Relaxed crystal structures

Cs4NaPbNS3 (Cmcm), relaxed in r2SCAN:
{"group": "Cmcm", "cell": {"a": 13.935, "b": 13.323, "c": 7.399}, "sites": [["Cs", "8e", 0.1726, 0, 0], ["Cs", "8g", 0.1457, 0.3049, 0.25], ["Na", "4c", 0, 0.8094, 0.25], ["Pb", "4c", 0, 0.5472, 0.25], ["N", "4c", 0, 0.9787, 0.25], ["S", "4c", 0, 0.1024, 0.25], ["S", "8g", 0.1479, 0.6722, 0.25]]}

Cs4NaPbNS3 (P-1), relaxed in r2SCAN:
{"group": "P-1", "cell": {"a": 8.157, "b": 9.711, "c": 12.345, "alpha": 68.18, "beta": 91.38, "gamma": 58.03}, "sites": [["Cs", "2i", 0.3334, 0.4455, 0.8817], ["Cs", "2i", 0.4023, 0.0845, 0.2894], ["Cs", "2i", 0.9455, 0.6915, 0.3057], ["Cs", "2i", 0.572, 0.3272, 0.4196], ["Na", "2i", -0.0047, 0.0093, 0.3593], ["Pb", "2i", 0.0227, 0.0994, 0.0645], ["S", "2i", 0.7048, 0.1769, 0.1521], ["S", "2i", 0.3052, 0.7936, 0.2678], ["S", "2i", 0.0614, 0.2144, 0.4462], ["N", "2i", 0.5624, 0.9506, 0.0421]]}

Cs4NaPbNS3 (P1), relaxed in r2SCAN:
{"group": "P1", "cell": {"a": 7.532, "b": 9.153, "c": 20.231, "alpha": 60.93, "beta": 88.46, "gamma": 65.25}, "sites": [["Cs", "1a", 0.45, 0.356, 0.941], ["Cs", "1a", 0.588, 0.6814, 0.09], ["Cs", "1a", 0.2718, 0.3454, 0.1226], ["Cs", "1a", 0.8391, 0.8216, 0.2041], ["Cs", "1a", 0.4848, 0.379, 0.2956], ["Cs", "1a", 0.4189, 0.8267, 0.3643], ["Cs", "1a", 0.1146, 0.3985, 0.4396], ["Cs", "1a", 0.7932, 0.7505, 0.5397], ["Cs", "1a", 0.4743, 0.3743, 0.6166], ["Cs", "1a", 0.4429, 0.7, 0.7218], ["Cs", "1a", 0.7349, 0.6997, 0.9], ["Cs", "1a", 0.1754, 0.2341, 0.8136], ["Na", "1a", -0.0359, 0.1235, 0.2257], ["Na", "1a", -0.0348, 0.1068, 0.3986], ["Na", "1a", 0.0073, -0.0205, 0.7842], ["Pb", "1a", 0.0725, 0.1417, 0.0312], ["Pb", "1a", 0.9351, 0.9176, 0.9772], ["Pb", "1a", 0.9475, 1.0441, 0.5929], ["S", "1a", 0.7563, 0.3029, 0.0741], ["S", "1a", 0.2866, 0.8981, 0.1761], ["S", "1a", 0.0359, 0.3498, 0.2649], ["S", "1a", 0.8431, 0.9108, 0.3519], ["S", "1a", 0.6839, 0.3183, 0.4638], ["S", "1a", 0.2441, 0.8745, 0.5385], ["S", "1a", 0.0941, 0.2078, 0.6442], ["S", "1a", 0.2593, 0.7835, 0.9307], ["S", "1a", 0.6917, 0.1702, 0.8318], ["N", "1a", 0.9602, 0.6716, 0.7572], ["N", "1a", 0.8548, 0.6623, 0.7195], ["N", "1a", 0.0679, 0.6789, 0.7955]]}

Cs4NaPbNS3 (C2/m), relaxed in r2SCAN:
{"group": "C2/m", "cell": {"a": 11.375, "b": 14.977, "c": 9.901, "beta": 110.53}, "sites": [["Cs", "8j", 0.1307, 0.1669, 0.3728], ["Cs", "8j", 0.136, 0.3476, 0.8698], ["Na", "4i", 0.0886, 0, 0.8854], ["Pb", "4i", 0.3609, 0, 0.7742], ["N", "4i", 0.0072, 0, 0.558], ["S", "4i", 0.1708, 0, 0.1814], ["S", "8j", 0.2168, 0.1407, 0.7634]]}

Cs4NaPbNS3 (P-1), relaxed in r2SCAN:
{"group": "P-1", "cell": {"a": 9.571, "b": 8.221, "c": 13.683, "alpha": 78.86, "beta": 48.16, "gamma": 64.91}, "sites": [["Cs", "2i", 0.4942, 0.3684, 0.1821], ["Cs", "2i", 0.5527, 0.259, 0.6408], ["Cs", "2i", 0.2284, 0.2122, 0.1076], ["Cs", "2i", 0.1778, 0.3727, 0.5719], ["Na", "2i", -0.0008, -0.0221, 0.3715], ["Pb", "2i", 0.0968, 0.0601, 0.8434], ["S", "2i", 0.7365, 0.2372, 0.3123], ["S", "2i", 0.2331, 0.7776, 0.1333], ["S", "2i", 0.1307, 0.1885, 0.4002], ["N", "2i", 0.0804, 0.4641, 0.9544]]}

Cs4NaPbNS3 (P1), relaxed in r2SCAN:
{"group": "P1", "cell": {"a": 10.597, "b": 8.646, "c": 20.142, "alpha": 114.92, "beta": 132.34, "gamma": 90.28}, "sites": [["Cs", "1a", 0.787, 0.347, 0.989], ["Cs", "1a", 0.2037, 0.601, -0.0045], ["Cs", "1a", 0.9252, 0.309, 0.3571], ["Cs", "1a", 0.1578, 0.6829, 0.333], ["Cs", "1a", 0.8121, 0.3475, 0.6482], ["Cs", "1a", 0.1909, 0.7121, 0.7005], ["Cs", "1a", 0.3953, 0.2452, 0.3278], ["Cs", "1a", 0.4753, 0.2684, 0.7027], ["Cs", "1a", 0.5306, 0.2759, 0.0522], ["Cs", "1a", 0.5065, 0.7163, 0.9695], ["Cs", "1a", 0.5506, 0.768, 0.2936], ["Cs", "1a", 0.5656, 0.7068, 0.6662], ["Na", "1a", 0.0065, -0.0353, 0.2352], ["Na", "1a", 0.0363, -0.0089, 0.4239], ["Na", "1a", 0.0109, 0.0083, 0.7741], ["Pb", "1a", 0.1275, 0.1177, 1.0052], ["Pb", "1a", 0.8725, 0.8782, -0.0077], ["Pb", "1a", 1.0005, 0.9938, 0.5871], ["S", "1a", 0.9031, 0.1597, 0.136], ["S", "1a", 0.1018, 0.7842, 0.1308], ["S", "1a", 0.9628, 0.227, 0.5275], ["S", "1a", 0.1552, 0.8133, 0.535], ["S", "1a", 0.8722, 0.1685, 0.8457], ["S", "1a", 0.1337, 0.8384, 0.8826], ["S", "1a", 0.3196, 0.2012, 0.4672], ["S", "1a", 0.7351, 0.762, 0.1998], ["S", "1a", 0.2788, 0.2162, 0.8051], ["N", "1a", 0.6551, 0.6911, 0.5123], ["N", "1a", 0.7687, 0.6934, 0.5919], ["N", "1a", 0.5426, 0.6866, 0.4323]]}

Cs4NaPbNS3 (P-1), relaxed in r2SCAN:
{"group": "P-1", "cell": {"a": 10.267, "b": 8.543, "c": 14.783, "alpha": 71.43, "beta": 48.93, "gamma": 53.28}, "sites": [["Cs", "2i", 0.487, 0.2833, 0.1718], ["Cs", "2i", 0.5513, 0.3118, 0.6432], ["Cs", "2i", 0.1487, 0.257, 0.1265], ["Cs", "2i", 0.2498, 0.2854, 0.5163], ["Na", "2i", 0.0181, -0.0261, 0.378], ["Pb", "2i", -0.0572, 0.1774, 0.8326], ["S", "2i", 0.7554, 0.1497, 0.3176], ["S", "2i", 0.3703, 0.7622, 0.1362], ["S", "2i", 0.0751, 0.2163, 0.4115], ["N", "2i", 0.0533, 0.0071, 0.0008]]}

Cs4NaPbNS3 (P-1), relaxed in r2SCAN:
{"group": "P-1", "cell": {"a": 6.985, "b": 7.119, "c": 58.413, "alpha": 83.6, "beta": 86.76, "gamma": 91.28}, "sites": [["Pb", "2i", 0.177, 0.1187, 0.0062], ["Pb", "2i", 0.1871, 0.6254, 0.9943], ["S", "2i", -0.0334, 0.2099, 0.0448], ["N", "2i", 0.5535, 0.6872, 0.0572], ["N", "2i", 0.4515, 0.8091, 0.0579], ["Cs", "2i", 0.4556, 0.2489, 0.0591], ["Cs", "2i", 0.004, 0.6964, 0.0583], ["Cs", "2i", 0.9249, 0.1428, 0.1041], ["Cs", "2i", 0.5111, 0.7121, 0.1151], ["S", "2i", 0.409, 0.206, 0.122], ["S", "2i", 0.0108, 0.6149, 0.1205], ["Pb", "2i", 0.1613, 0.3588, 0.1491], ["S", "2i", 0.3913, 0.5692, 0.1713], ["Cs", "2i", 0.6045, 0.1735, 0.1767], ["Cs", "2i", 1.0045, 0.8006, 0.1739], ["Cs", "2i", 0.0785, 0.2608, 0.2191], ["Cs", "2i", 0.5387, 0.6895, 0.2216], ["S", "2i", 0.5466, 0.1989, 0.2391], ["S", "2i", 0.0401, 0.7047, 0.2389], ["Na", "2i", 0.2815, -0.0687, 0.262], ["Na", "2i", 0.783, -0.0675, 0.2624], ["Na", "2i", 0.2823, 0.4249, 0.2665], ["Na", "2i", 0.78, 0.425, 0.2657], ["S", "2i", 0.0187, 0.1578, 0.2881], ["S", "2i", 0.5218, 0.656, 0.2879], ["Cs", "2i", 0.4876, 0.0881, 0.31], ["Cs", "2i", 0.0208, 0.6729, 0.3078], ["Cs", "2i", 0.9698, 0.1941, 0.3515], ["Cs", "2i", 0.5393, 0.5293, 0.3621], ["S", "2i", 0.1823, 0.7991, 0.3574], ["Pb", "2i", 0.4287, 0.0035, 0.379], ["S", "2i", 0.1908, 0.189, 0.4032], ["S", "2i", 0.5557, 0.7563, 0.4103], ["Cs", "2i", 0.6808, 0.2336, 0.4238], ["Cs", "2i", 1.0607, 0.6715, 0.4142], ["S", "2i", 0.6981, 0.2092, 0.4793], ["N", "2i", 0.0879, 0.5548, 0.4728], ["N", "2i", 1.0385, 0.6818, 0.4806], ["Cs", "2i", 0.1866, 0.1166, 0.4712], ["Cs", "2i", 0.5758, 0.7061, 0.4723]]}

Cs4NaPbNS3 (P-1), relaxed in r2SCAN:
{"group": "P-1", "cell": {"a": 7.738, "b": 9.106, "c": 12.983, "alpha": 70.24, "beta": 95.58, "gamma": 61.13}, "sites": [["Cs", "2i", 0.4191, 0.4347, 0.8668], ["Cs", "2i", 0.1755, 0.2018, 0.1707], ["Cs", "2i", 0.2066, 0.3074, 0.6458], ["Cs", "2i", 0.5115, 0.2685, 0.419], ["Na", "2i", -0.0019, -0.0336, 0.3785], ["Pb", "2i", 0.0152, 0.1292, 0.8826], ["S", "2i", 0.702, 0.1372, 0.1633], ["S", "2i", 0.3013, 0.7576, 0.2923], ["S", "2i", 0.0658, 0.2197, 0.4194], ["N", "2i", 0.5613, 0.9524, 0.9872]]}

Cs4NaPbNS3 (P-1), relaxed in r2SCAN:
{"group": "P-1", "cell": {"a": 8.987, "b": 9.547, "c": 10.772, "alpha": 66.11, "beta": 88.77, "gamma": 74.23}, "sites": [["Cs", "2i", 0.6234, 0.3235, 0.7152], ["Cs", "2i", 1.3143, 0.3648, 0.1108], ["Cs", "2i", 0.1834, 0.1544, 0.7015], ["Cs", "2i", 0.8133, 0.2765, 0.3483], ["Na", "2i", 0.3665, 0.024, 0.4054], ["Pb", "2i", -0.0026, 0.1569, 0.0247], ["S", "2i", 0.702, 0.2401, 0.0653], ["S", "2i", 0.113, 1.0134, 0.2866], ["S", "2i", 0.4278, 0.2647, 0.4536], ["N", "2i", 0.5294, 0.9657, 0.0518]]}

Cs4NaPbNS3 (P21/c), relaxed in r2SCAN:
{"group": "P2_1/n", "cell": {"a": 8.065, "b": 14.467, "c": 12.558, "beta": 89.34}, "sites": [["Cs", "4e", 0.6571, 0.2198, 1.0171], ["Cs", "4e", 0.231, 0.1312, 0.2117], ["Cs", "4e", 0.477, 0.0808, 0.7031], ["Cs", "4e", 0.6389, 0.1631, 0.4248], ["Na", "4e", 0.9866, 0.9726, 0.371], ["Pb", "4e", 0.1031, 0.0615, 0.9166], ["S", "4e", 0.8165, 0.0786, 0.2083], ["S", "4e", 0.1175, 0.855, 0.2084], ["S", "4e", 0.2542, 0.0584, 0.4684], ["N", "4e", 0.5347, 0.9745, 0.9754]]}

Cs4NaPbNS3 (P1), relaxed in r2SCAN:
{"group": "P1", "cell": {"a": 7.261, "b": 9.031, "c": 20.757, "alpha": 67.35, "beta": 93.74, "gamma": 64.61}, "sites": [["Cs", "1a", 0.419, 0.435, 0.913], ["Cs", "1a", 0.549, 0.5922, 0.0757], ["Cs", "1a", 0.1743, 0.192, 0.1083], ["Cs", "1a", 0.7979, 0.6609, 0.2264], ["Cs", "1a", 0.4849, 0.2595, 0.2761], ["Cs", "1a", 0.423, 0.7121, 0.3569], ["Cs", "1a", 0.1434, 0.2901, 0.4319], ["Cs", "1a", 0.7885, 0.7152, 0.5178], ["Cs", "1a", 0.4647, 0.3642, 0.5727], ["Cs", "1a", 0.4972, 0.7626, 0.7066], ["Cs", "1a", 0.2541, 0.3176, 0.7501], ["Cs", "1a", 0.8053, 0.8475, 0.8985], ["Na", "1a", 0.9384, 0.9835, 0.2299], ["Na", "1a", -0.0158, 0.0032, 0.3955], ["Na", "1a", -0.0314, 0.102, 0.7474], ["Pb", "1a", 0.0736, 0.1354, 0.9238], ["Pb", "1a", 0.9348, 0.9034, 0.0609], ["Pb", "1a", 0.9584, 0.9924, 0.5776], ["S", "1a", 0.6699, 0.1624, 0.0912], ["S", "1a", 0.2483, 0.7564, 0.1776], ["S", "1a", 0.0351, 0.2113, 0.2639], ["S", "1a", 0.8888, 0.7729, 0.3589], ["S", "1a", 0.6837, 0.2186, 0.4489], ["S", "1a", 0.2815, 0.8155, 0.5353], ["S", "1a", 0.0548, 0.2173, 0.6133], ["S", "1a", 0.2952, 0.8797, 0.8821], ["S", "1a", 0.7327, 0.291, 0.8144], ["N", "1a", 0.8756, 0.8287, 0.7491], ["N", "1a", 0.7333, 0.9801, 0.7285], ["N", "1a", 1.0148, 0.6777, 0.77]]}

Cs4NaPbNS3 (P1), relaxed in r2SCAN:
{"group": "P1", "cell": {"a": 7.128, "b": 9.103, "c": 20.588, "alpha": 69.58, "beta": 93.88, "gamma": 65.8}, "sites": [["Cs", "1a", 0.43, 0.425, 0.917], ["Cs", "1a", 0.5103, 0.5974, 0.0745], ["Cs", "1a", 0.1087, 0.225, 0.0977], ["Cs", "1a", 0.7109, 0.7242, 0.2106], ["Cs", "1a", 0.4259, 0.3034, 0.2593], ["Cs", "1a", 0.3596, 0.7555, 0.3611], ["Cs", "1a", 0.0755, 0.3868, 0.4001], ["Cs", "1a", 0.716, 0.8275, 0.5076], ["Cs", "1a", 0.4659, 0.3863, 0.5917], ["Cs", "1a", 0.4606, 0.7871, 0.6872], ["Cs", "1a", 0.101, 0.4909, 0.7464], ["Cs", "1a", 0.6312, 0.9514, 0.8547], ["Na", "1a", 0.8899, 1.0203, 0.2216], ["Na", "1a", -0.0907, 0.0667, 0.3819], ["Na", "1a", -0.0093, 0.0563, 0.7597], ["Pb", "1a", 0.039, 0.1393, 0.9169], ["Pb", "1a", 0.8643, 0.9401, 0.0458], ["Pb", "1a", -0.0373, 0.105, 0.5533], ["S", "1a", 0.6094, 0.1795, 0.089], ["S", "1a", 0.1758, 0.7981, 0.1612], ["S", "1a", -0.0403, 0.2697, 0.2527], ["S", "1a", 0.8029, 0.8391, 0.3439], ["S", "1a", 0.6224, 0.2726, 0.4454], ["S", "1a", 0.2085, 0.8511, 0.518], ["S", "1a", 0.8553, 0.9336, 0.6696], ["S", "1a", 0.2043, 0.8428, 0.8992], ["S", "1a", 0.7154, 0.3267, 0.796], ["N", "1a", 0.1013, 0.2903, 0.6558], ["N", "1a", 0.2354, 0.157, 0.7013], ["N", "1a", 0.9702, 0.4254, 0.6116]]}

Cs4NaPbNS3 (P-1), relaxed in r2SCAN:
{"group": "P-1", "cell": {"a": 7.184, "b": 9.144, "c": 41.827, "alpha": 65.16, "beta": 93.31, "gamma": 64.75}, "sites": [["Cs", "2i", 0.4408, 0.4117, 0.4623], ["Cs", "2i", 0.5655, 0.5534, 0.0436], ["Cs", "2i", 0.1778, 0.1543, 0.0572], ["Cs", "2i", 0.8217, 0.6116, 0.1172], ["Cs", "2i", 0.4906, 0.2134, 0.1396], ["Cs", "2i", 0.4386, 0.6492, 0.1795], ["Cs", "2i", 0.1242, 0.2241, 0.2192], ["Cs", "2i", 0.7383, 0.6814, 0.2605], ["Cs", "2i", 0.395, 0.3427, 0.2797], ["Cs", "2i", 0.4772, 0.7629, 0.3556], ["Cs", "2i", 0.237, 0.353, 0.3705], ["Cs", "2i", 0.7863, 0.8487, 0.4533], ["Na", "2i", 0.9433, 0.9379, 0.1192], ["Na", "2i", 0.99, 0.9318, 0.205], ["Na", "2i", 0.9435, 0.1041, 0.3733], ["Pb", "2i", 0.0795, 0.1108, 0.4631], ["Pb", "2i", 0.9277, 0.8788, 0.0323], ["Pb", "2i", 0.9118, 0.9495, 0.2945], ["S", "2i", 0.6695, 0.1328, 0.0484], ["S", "2i", 0.2519, 0.7162, 0.0926], ["S", "2i", 0.0463, 0.1517, 0.1392], ["S", "2i", 0.9154, 0.701, 0.1867], ["S", "2i", 0.6623, 0.1564, 0.2265], ["S", "2i", 0.2512, 0.7429, 0.2812], ["S", "2i", 0.0069, 0.1874, 0.3048], ["S", "2i", 0.2815, 0.8618, 0.4422], ["S", "2i", 0.7287, 0.288, 0.4088], ["N", "2i", 0.8618, 0.8172, 0.3818], ["N", "2i", 0.7135, 0.9686, 0.3698], ["N", "2i", 0.0075, 0.6661, 0.394]]}

Cs4NaPb(N3)S3 (P1), relaxed in r2SCAN:
{"group": "P1", "cell": {"a": 6.961, "b": 8.741, "c": 7.179, "alpha": 74.32, "beta": 92.46, "gamma": 66.11}, "sites": [["Cs", "1a", 0.455, 0.327, 0.489], ["Cs", "1a", 0.4301, 0.6996, 0.7296], ["Cs", "1a", 0.2514, 0.1878, 0.017], ["Cs", "1a", 0.8166, 0.5855, 0.2509], ["Na", "1a", 0.9461, -0.0017, 0.8515], ["Pb", "1a", 0.9096, 0.9881, 0.3242], ["S", "1a", 0.7118, 0.2615, 0.0018], ["S", "1a", 0.2444, 0.7797, 0.1965], ["S", "1a", 0.0807, 0.1388, 0.5116], ["N", "1a", 0.9402, 0.6708, 0.7437], ["N", "1a", 0.8303, 0.7803, 0.8083], ["N", "1a", 1.0482, 0.5635, -0.3232]]}

Cs4NaPbNS3 (P1), relaxed in HSE06:
{"group": "P1", "cell": {"a": 7.302, "b": 8.981, "c": 20.9, "alpha": 67.96, "beta": 93.82, "gamma": 64.97}, "sites": [["Cs", "1a", 0.419, 0.435, 0.913], ["Cs", "1a", 0.529, 0.6096, 0.0694], ["Cs", "1a", 0.1815, 0.1878, 0.1118], ["Cs", "1a", 0.8102, 0.6507, 0.2254], ["Cs", "1a", 0.4908, 0.2564, 0.2788], ["Cs", "1a", 0.4172, 0.7129, 0.3514], ["Cs", "1a", 0.1434, 0.29, 0.4337], ["Cs", "1a", 0.7859, 0.7139, 0.5129], ["Cs", "1a", 0.4812, 0.3567, 0.5766], ["Cs", "1a", 0.4943, 0.7574, 0.7032], ["Cs", "1a", 0.2587, 0.3027, 0.7525], ["Cs", "1a", 0.7979, 0.8501, 0.8983], ["Na", "1a", 0.9323, 0.9898, 0.2279], ["Na", "1a", -0.0117, -0.0015, 0.3954], ["Na", "1a", -0.0338, 0.096, 0.7489], ["Pb", "1a", 0.0611, 0.1408, 0.9227], ["Pb", "1a", 0.9239, 0.9126, 0.059], ["Pb", "1a", 0.9615, 0.989, 0.576], ["S", "1a", 0.6714, 0.1743, 0.0891], ["S", "1a", 0.2381, 0.7595, 0.1734], ["S", "1a", 0.0514, 0.2012, 0.2681], ["S", "1a", 0.8811, 0.7755, 0.3546], ["S", "1a", 0.6894, 0.2172, 0.4504], ["S", "1a", 0.2814, 0.8153, 0.5333], ["S", "1a", 0.0569, 0.2105, 0.6154], ["S", "1a", 0.2852, 0.8837, 0.8829], ["S", "1a", 0.7276, 0.2881, 0.815], ["N", "1a", 0.8945, 0.8093, 0.7494], ["N", "1a", 0.7494, 0.9542, 0.7329], ["N", "1a", 1.0376, 0.6656, 0.7659]]}

Cs4NaPbNS3 (P-1), relaxed in HSE06:
{"group": "P-1", "cell": {"a": 7.882, "b": 9.103, "c": 13.017, "alpha": 70.83, "beta": 95.86, "gamma": 60.89}, "sites": [["Cs", "2i", 0.4318, 0.4328, 0.8699], ["Cs", "2i", 0.1714, 0.201, 0.1756], ["Cs", "2i", 0.2027, 0.308, 0.6494], ["Cs", "2i", 0.5102, 0.269, 0.4247], ["Na", "2i", -0.0031, -0.0315, 0.3782], ["Pb", "2i", 0.0115, 0.1289, 0.883], ["S", "2i", 0.7106, 0.1367, 0.1623], ["S", "2i", 0.3024, 0.7602, 0.289], ["S", "2i", 0.0747, 0.215, 0.4245], ["N", "2i", 0.5583, 0.9505, 0.9878]]}

Cs4NaPbNS3 (P1), relaxed in r2SCAN:
{"group": "P1", "cell": {"a": 7.425, "b": 12.201, "c": 20.69, "alpha": 40.33, "beta": 94.83, "gamma": 76.67}, "sites": [["Cs", "1a", 0.44, 0.38, 0.795], ["Cs", "1a", 0.5001, 0.6728, 0.1504], ["Cs", "1a", 0.1714, 0.2035, 0.0354], ["Cs", "1a", 0.7965, 0.6374, 0.3333], ["Cs", "1a", 0.4656, 0.3238, 0.1412], ["Cs", "1a", 0.3925, 0.7741, 0.4152], ["Cs", "1a", 0.1842, 0.3042, 0.3366], ["Cs", "1a", 0.7752, 0.7187, 0.5877], ["Cs", "1a", 0.5348, 0.2645, 0.5206], ["Cs", "1a", 0.5225, 0.6705, 0.8471], ["Cs", "1a", 0.1959, 0.3572, 0.6301], ["Cs", "1a", 0.8259, 0.7692, 0.9651], ["Na", "1a", 0.9297, 1.0155, 0.2131], ["Na", "1a", 0.9448, 0.0537, 0.3622], ["Na", "1a", 0.9913, 0.0504, 0.7327], ["Pb", "1a", 0.0435, 0.135, 0.8689], ["Pb", "1a", 0.9129, 0.899, 0.0849], ["Pb", "1a", 1.025, 0.9458, 0.5903], ["S", "1a", 0.6767, 0.1774, 0.0293], ["S", "1a", 0.2179, 0.7439, 0.2486], ["S", "1a", 0.0168, 0.2742, 0.1714], ["S", "1a", 0.8359, 0.8231, 0.3897], ["S", "1a", 0.7154, 0.2089, 0.3962], ["S", "1a", 0.2863, 0.8435, 0.5489], ["S", "1a", 0.1261, 0.1563, 0.5771], ["S", "1a", 0.2809, 0.8625, 0.9168], ["S", "1a", 0.7295, 0.2867, 0.71], ["N", "1a", 0.9887, 0.7233, 0.8332], ["N", "1a", 0.8274, 0.8556, 0.7763], ["N", "1a", 0.1493, 0.5941, 0.8884]]}

Cs4NaPbNS3 (P-1), relaxed in r2SCAN:
{"group": "P-1", "cell": {"a": 9.163, "b": 11.903, "c": 13.612, "alpha": 85.8, "beta": 80.85, "gamma": 87.25}, "sites": [["Cs", "2i", 0.1125, 0.4608, 0.1633], ["Cs", "2i", 0.1312, 0.7431, 0.9814], ["Cs", "2i", 0.1836, 0.6615, 0.3822], ["Cs", "2i", 0.2597, 0.285, 0.4162], ["Cs", "2i", 0.2805, 0.6808, 0.6989], ["Cs", "2i", 0.3159, 0.9505, 0.2654], ["Cs", "2i", 0.3337, 0.2926, 0.7041], ["Cs", "2i", 0.3565, 0.1769, 0.0128], ["Na", "2i", 0.093, 0.8962, 0.5522], ["Na", "2i", 0.3778, 0.0148, 0.5983], ["Pb", "2i", 0.0604, 0.0172, 0.7969], ["Pb", "2i", 0.4831, 0.4982, 0.8876], ["N", "2i", 0.0371, 0.5443, 0.5984], ["N", "2i", 0.1242, 0.4755, 0.5687], ["S", "2i", 0.0519, 0.174, 0.2435], ["S", "2i", 0.0841, 0.1132, 0.6088], ["S", "2i", 0.2051, 0.4367, 0.9123], ["S", "2i", 0.3345, 0.9567, 0.8097], ["S", "2i", 0.3716, 0.6969, 0.1469], ["S", "2i", 0.4027, 0.8322, 0.4858]]}

Cs8Na2Pb2(N3)S6 (P-1), relaxed in r2SCAN:
{"group": "P-1", "cell": {"a": 9.159, "b": 12.402, "c": 13.373, "alpha": 84.91, "beta": 79.78, "gamma": 88.12}, "sites": [["Cs", "2i", 0.1029, 0.4588, 0.1825], ["Cs", "2i", 0.1199, 0.7217, 0.9869], ["Cs", "2i", 0.1476, 0.6672, 0.3956], ["Cs", "2i", 0.2867, 0.6822, 0.6912], ["Cs", "2i", 0.3221, 0.1968, 0.389], ["Cs", "2i", 0.302, 0.9321, 0.2354], ["Cs", "2i", 0.3535, 0.3019, 0.6958], ["Cs", "2i", 0.3772, 0.2099, 0.0314], ["Na", "2i", 0.0881, 0.9055, 0.5544], ["Na", "2i", 0.3837, 0.0124, 0.6058], ["Pb", "2i", 0.0874, -0.0023, 0.8067], ["Pb", "2i", 0.4834, 0.5062, 0.8859], ["N", "2i", 0.1162, 0.4981, 0.6072], ["N", "2i", 0.194, 0.4586, 0.5393], ["N", "2i", 0.2717, 0.4206, 0.4713], ["S", "2i", 0.045, 0.1747, 0.2411], ["S", "2i", 0.0966, 0.1088, 0.6213], ["S", "2i", 0.2072, 0.4389, 0.9145], ["S", "2i", 0.3614, 0.9239, 0.8068], ["S", "2i", 0.3626, 0.6758, 0.1579], ["S", "2i", 0.3775, 0.8549, 0.4717]]}
